Relaxed surfaces of TlSb2O6 (P42/mnm)

Miller indices refer to the conventional cell with roughly a = 5.0 Å, c = 9.7 Å. A slab's termination, or an adsorbate's site, needn't be the most stable one. Unless it was free, the lattice is the bulk crystal's, which may come from another functional.

A (110) slab (72 O, 24 Sb and 12 Tl atoms), relaxed in r2SCAN:
108
Lattice="6.9305 0 0 0 19.7154 0 0 0 24.176" pbc="T T F"
O 0.005 3.12 7.32
O 0.005 6.879 7.332
O 0.005 12.978 7.32
O 0.005 16.737 7.332
O 0.005 0.099 7.44
O 0.005 9.956 7.44
Tl 0.005 4.992 8.332
Tl 0.005 14.849 8.332
Tl 3.471 0.029 8.546
Sb 3.471 6.578 8.511
Tl 3.471 9.887 8.546
Sb 3.471 16.436 8.511
Sb 0.005 1.707 8.594
O 2.128 1.828 8.553
O 4.813 1.828 8.553
Sb 0.005 8.319 8.604
Sb 0.005 11.564 8.594
O 2.128 11.685 8.553
O 4.813 11.685 8.553
Sb 0.005 18.176 8.604
O 2.016 8.261 8.716
O 4.925 8.261 8.716
O 2.016 18.118 8.716
O 4.925 18.118 8.716
O 2.217 4.778 8.818
O 4.724 4.778 8.818
O 2.217 14.636 8.818
O 4.724 14.636 8.818
Sb 3.471 3.275 8.913
Sb 3.471 13.133 8.913
O 0.005 0.103 9.903
O 0.005 9.96 9.903
O 0.005 6.74 10.033
O 0.005 16.598 10.033
O 0.005 3.073 10.119
O 0.005 12.931 10.119
O 3.471 6.723 10.561
O 3.471 16.581 10.561
O 3.471 0.1 10.835
O 3.471 3.051 10.838
O 3.471 9.957 10.835
O 3.471 12.908 10.838
Sb 3.471 8.241 11.873
Sb 3.471 18.099 11.873
Sb 0.005 6.585 12.009
O 1.46 8.067 11.975
O 5.482 8.067 11.975
Sb 0.005 16.442 12.009
O 1.46 17.924 11.975
O 5.482 17.924 11.975
O 1.46 1.777 12.139
O 5.482 1.777 12.139
Sb 0.005 3.259 12.105
O 1.235 4.922 12.057
Tl 3.471 4.922 12.057
O 5.706 4.922 12.057
Tl 0.005 9.851 12.057
O 1.46 11.635 12.139
O 5.482 11.635 12.139
Sb 0.005 13.117 12.105
O 1.235 14.78 12.057
Tl 3.471 14.78 12.057
O 5.706 14.78 12.057
Tl 0.005 19.709 12.057
Sb 3.471 1.603 12.242
Sb 3.471 11.461 12.242
O 3.471 6.794 13.277
O 3.471 9.745 13.279
O 3.471 16.651 13.277
O 3.471 19.602 13.279
O 3.471 3.121 13.553
O 3.471 12.979 13.553
O 0.005 6.771 13.996
O 0.005 16.629 13.996
O 0.005 3.104 14.081
O 0.005 12.962 14.081
O 0.005 9.742 14.212
O 0.005 19.599 14.212
Sb 3.471 6.569 15.202
Sb 3.471 16.427 15.202
O 2.217 5.066 15.297
O 4.724 5.066 15.297
O 2.217 14.923 15.297
O 4.724 14.923 15.297
O 2.016 1.583 15.398
O 4.925 1.583 15.398
O 2.016 11.441 15.398
O 4.925 11.441 15.398
Sb 0.005 1.525 15.511
Sb 0.005 8.138 15.521
Sb 0.005 11.383 15.511
Sb 0.005 17.995 15.521
Sb 3.471 3.266 15.604
O 2.128 8.016 15.561
O 4.813 8.016 15.561
Tl 3.471 9.815 15.569
Sb 3.471 13.124 15.604
O 2.128 17.874 15.561
O 4.813 17.874 15.561
Tl 3.471 19.673 15.569
Tl 0.005 4.852 15.783
Tl 0.005 14.71 15.783
O 0.005 9.745 16.674
O 0.005 19.603 16.674
O 0.005 2.965 16.783
O 0.005 6.724 16.795
O 0.005 12.823 16.783
O 0.005 16.582 16.795

A (001) slab (48 O, 16 Sb and 8 Tl atoms), relaxed in r2SCAN:
72
Lattice="4.9006 0 0 0 9.8011 0 0 0 34.1154" pbc="T T F"
Tl 1.558 2.676 6.582
O 0.425 0.573 7.313
O 4.704 4.464 7.265
Sb 0.057 0.088 9.035
Sb 4.843 4.858 9.043
O 3.468 6.3 9.126
O 1.404 8.402 9.138
O 3.463 1.436 9.198
O 1.437 3.462 9.2
O 1 5.905 10.405
Sb 2.446 7.361 10.376
O 3.895 8.804 10.392
O 1.009 1.028 10.522
Sb 2.457 2.444 10.489
O 3.892 3.881 10.504
O 3.317 6.503 12.135
O 1.583 8.203 12.141
O 3.312 1.578 12.195
O 1.6 3.327 12.19
Tl 0.02 4.934 12.19
Tl 4.872 9.756 12.185
Sb 2.449 2.449 13.792
Sb 2.45 7.349 13.753
O 1.006 1.012 13.956
O 3.894 3.888 13.959
O 1.013 5.907 13.961
O 3.886 8.793 13.962
O 3.454 1.444 15.279
O 1.446 3.456 15.279
O 3.459 6.344 15.256
O 1.442 8.357 15.255
Sb 0.007 0.007 15.412
Sb 4.894 4.894 15.413
Tl 2.45 7.352 17.04
O 0.867 0.866 17.061
Tl 2.451 2.449 17.076
O 4.034 4.034 17.06
O 0.867 5.767 17.055
O 4.034 8.935 17.054
Sb 0.007 4.907 18.702
Sb 4.894 9.795 18.703
O 3.455 6.346 18.836
O 1.447 8.357 18.836
O 3.459 1.444 18.861
O 1.442 3.457 18.86
O 1.014 1.008 20.153
O 3.887 3.894 20.155
O 1.007 5.913 20.156
O 3.895 8.789 20.16
Sb 2.452 7.352 20.323
Sb 2.451 2.452 20.363
Tl 0.029 0.045 21.93
Tl 4.88 4.867 21.926
O 3.3 6.474 21.926
O 1.589 8.223 21.92
O 3.317 1.598 21.974
O 1.583 3.298 21.98
O 1.008 5.92 23.612
Sb 2.444 7.357 23.626
O 3.892 8.773 23.593
O 1.005 0.997 23.723
Sb 2.454 2.44 23.739
O 3.901 3.896 23.711
O 3.464 6.339 24.915
O 1.438 8.365 24.918
O 3.496 1.399 24.977
O 1.432 3.501 24.989
Sb 0.057 4.943 25.072
Sb 4.844 9.713 25.08
O 4.475 9.228 26.802
O 0.196 5.337 26.85
Tl 3.342 7.125 27.533

A (101) slab (36 O, 12 Sb and 6 Tl atoms), relaxed in r2SCAN with the first 18 atoms held:
54
Lattice="4.9006 0 0 0 11.0086 0 0 0 26.2491" pbc="T T F"
O 1.444 3.197 11.588
O 1.006 8.701 11.588
Tl 2.45 1.141 11.69
Tl 0 6.646 11.69
O 3.895 4.59 11.791
O 3.456 10.094 11.791
O 0.868 0.437 13.107
Sb 2.45 4.072 13.147
O 1.583 5.941 13.107
Sb 0 9.576 13.147
O 3.456 2.301 13.39
O 3.895 7.806 13.39
O 1.006 3.304 14.378
O 1.444 8.808 14.378
Sb 0 1.534 14.621
Sb 2.45 7.038 14.621
O 3.318 5.169 14.661
O 4.033 10.673 14.661
O 1.717 5.215 7.328
O 0.733 10.72 7.328
O 3.602 1.548 7.401
Tl 2.643 3.349 7.435
O 3.749 7.052 7.401
Tl 4.708 8.853 7.435
Sb 4.833 0.81 8.748
Sb 2.517 6.314 8.748
O 0.958 2.612 8.822
O 1.493 8.116 8.822
O 3.652 4.622 9.068
O 3.699 10.126 9.068
O 1.14 5.493 10.083
O 1.31 10.997 10.083
Sb 0.071 3.751 10.241
Sb 2.379 9.256 10.241
O 4.019 1.922 10.297
O 3.332 7.426 10.297
O 1.492 1.038 15.863
O 0.958 6.542 15.863
O 3.86 2.442 16.021
O 3.491 7.946 16.021
Tl 4.886 4.451 16.159
Tl 2.465 9.956 16.159
O 1.573 3.735 17.411
O 0.877 9.239 17.411
O 3.658 0.207 17.518
Sb 2.508 1.9 17.52
O 3.693 5.712 17.518
Sb 4.843 7.404 17.52
O 1.285 0.933 18.623
O 1.165 6.437 18.623
O 3.535 2.997 18.708
O 3.815 8.501 18.708
Sb 2.485 4.861 18.905
Sb 4.866 10.366 18.905

A (213) slab (72 O, 24 Sb and 12 Tl atoms), relaxed in r2SCAN:
108
Lattice="10.958 0 0 -2.1916 11.8491 0 0 0 24.7604" pbc="T T F"
O 6.346 6.593 6.855
Tl 4.379 5.147 7.132
O 1.534 1.103 7.562
O 10.222 2.499 7.798
Sb 8.961 0.999 7.943
O 1.058 4.684 7.862
O 3.468 8.768 7.928
O 8.154 4.733 7.989
Sb 0.251 8.841 7.976
O 0.989 10.619 7.994
Sb 7.685 6.756 8.099
O 5.245 1.149 8.182
O 9.591 7.095 8.216
Tl 3.207 10.921 8.162
Sb 1.138 2.835 8.258
O 7.374 8.715 8.421
O 3.117 3.075 8.599
O 5.409 11.086 8.723
O 7.83 11.555 9.179
O 5.763 3.621 9.316
O 1.343 7.721 9.261
Tl -0.783 11.736 9.279
Tl -0.008 5.842 9.354
O 8.092 2.064 9.458
Sb 4.469 2.156 9.63
O 3.692 6.078 9.57
O -0.797 9.567 9.643
Sb 7.663 4.016 9.683
Sb 3.309 8.074 9.708
Sb 6.628 9.958 9.704
O 7.288 6.04 9.927
O 0.796 2.33 10.109
O 5.24 8.506 10.191
O 2.846 10.014 10.244
O 3.25 0.567 10.367
O 9.65 4.265 10.356
O 1.325 4.871 11.016
O 5.523 1.017 11.064
O 7.863 9.078 11.09
O 3.726 3.339 11.193
Sb 3.302 5.296 11.364
O -0.756 7.258 11.358
Tl 7.684 1.259 11.469
Tl 6.544 7.291 11.543
O 5.91 10.909 11.475
Sb 0.008 3.381 11.574
O 7.324 3.547 11.605
O 3.011 7.325 11.571
Sb -1.141 9.28 11.572
Sb 2.168 11.288 11.584
O -1.528 11.258 11.71
O 5.268 5.453 11.949
O 9.818 1.726 11.973
O 0.8 9.802 11.97
O 1.14 2.234 12.788
O 7.966 6.007 12.791
O 3.498 10.356 12.812
O -0.664 4.551 13.05
O 3.634 0.413 13.155
Sb -0.008 0.579 13.186
Sb 6.598 4.521 13.176
Sb -1.05 6.529 13.189
Tl 2.223 8.518 13.217
O 5.755 8.484 13.19
Tl 3.274 2.7 13.291
O 2.856 4.9 13.286
O -1.436 8.551 13.402
Sb 5.465 10.513 13.397
O 7.232 0.62 13.568
O 5.435 2.942 13.696
O 0.903 6.731 13.671
O 7.441 10.938 13.744
O 7.708 3.393 14.393
O -0.883 11.544 14.405
O 5.921 5.795 14.516
O 3.526 7.303 14.57
O 10.162 1.63 14.651
O 1.478 9.769 14.833
Sb 6.489 1.803 15.13
Sb 2.138 5.851 15.056
O 9.564 6.242 15.118
Sb 5.458 7.735 15.053
Sb 1.104 11.793 15.078
O 5.075 9.731 15.19
O 2.866 1.895 15.303
O 5.195 0.339 15.444
Tl 8.775 9.966 15.407
Tl 9.55 4.073 15.482
O 7.423 8.088 15.5
O 0.936 4.254 15.581
O 3.358 4.723 16.037
O 7.841 0.884 16.161
O 1.393 7.094 16.34
Sb 9.82 1.125 16.503
O -0.824 8.714 16.545
O 5.713 2.811 16.579
Tl 5.56 4.888 16.598
Sb 1.081 9.052 16.661
Sb 1.997 2.961 16.817
O 7.777 5.19 16.767
O 5.298 7.041 16.833
Sb 8.516 6.968 16.785
O 0.612 11.076 16.772
O 7.709 11.125 16.899
O 0.736 1.461 16.962
O 9.424 2.857 17.198
Tl 4.387 10.662 17.629
O 2.421 9.216 17.905

A (111) slab (48 O, 16 Sb and 8 Tl atoms), relaxed in r2SCAN with the first 27 atoms held:
72
Lattice="6.9305 0 0 3.4652 10.449 0 0 0 28.0828" pbc="T T F"
O 3.465 4.517 11.66
Sb 6.93 0.789 11.858
O 6.93 7.744 11.93
O 1.227 2.352 12.407
Tl 3.465 2.352 12.407
O 5.703 2.352 12.407
O 3.465 7.408 12.884
Sb 6.93 3.914 12.956
O 3.465 0.186 13.154
O 5.508 5.307 13.446
O 8.353 5.307 13.446
Sb 3.465 5.439 13.492
O 3.465 10.429 13.738
Tl 6.93 7.001 14.041
O 3.465 3.574 14.345
Sb 3.465 8.564 14.591
O 5.508 8.695 14.637
O 8.353 8.695 14.637
O 6.93 3.368 14.929
Sb 6.93 10.089 15.127
O 3.465 6.595 15.199
O 2.238 1.202 15.676
O 4.692 1.202 15.676
Tl 6.93 1.202 15.676
Sb 3.465 2.765 16.225
O 6.93 6.259 16.153
O 3.465 9.486 16.423
Tl 6.93 8.929 7.213
O 6.93 2.193 7.252
O 2.087 0.59 8.082
O 4.844 0.59 8.082
Sb 6.93 0.594 8.268
O 6.93 5.785 8.504
O 3.465 9.176 8.467
Sb 3.465 1.777 8.797
Tl 6.93 3.684 8.839
O 2.218 3.267 9.205
O 4.713 3.267 9.205
O 6.93 8.579 9.646
Sb 3.465 5.033 9.654
O 6.93 1.463 10.008
O 4.941 6.564 10.327
Sb 6.93 6.596 10.253
O 8.92 6.564 10.327
O 3.465 1.032 10.59
Tl 3.465 8.201 10.56
O 6.93 4.706 11.091
Sb 6.93 9.637 11.337
O 4.879 9.847 11.37
O 8.982 9.847 11.37
O 2.062 4.152 16.672
O 4.869 4.152 16.672
Sb 6.93 4.367 16.775
O 6.93 9.282 16.952
O 6.93 2.51 17.458
Tl 3.465 5.79 17.629
O 4.941 7.428 17.753
O 8.92 7.428 17.753
Sb 6.93 7.346 17.878
O 3.465 2.076 18.035
O 6.93 5.387 18.429
Sb 3.465 9.011 18.457
O 1.229 0.274 18.844
O 5.701 0.274 18.844
Tl 6.93 10.317 19.227
Sb 6.93 1.813 19.294
O 3.465 4.794 19.589
O 6.93 8.253 19.563
Sb 3.465 2.935 19.799
O 1.419 2.926 19.931
O 5.512 2.926 19.931
O 3.465 1.328 20.804
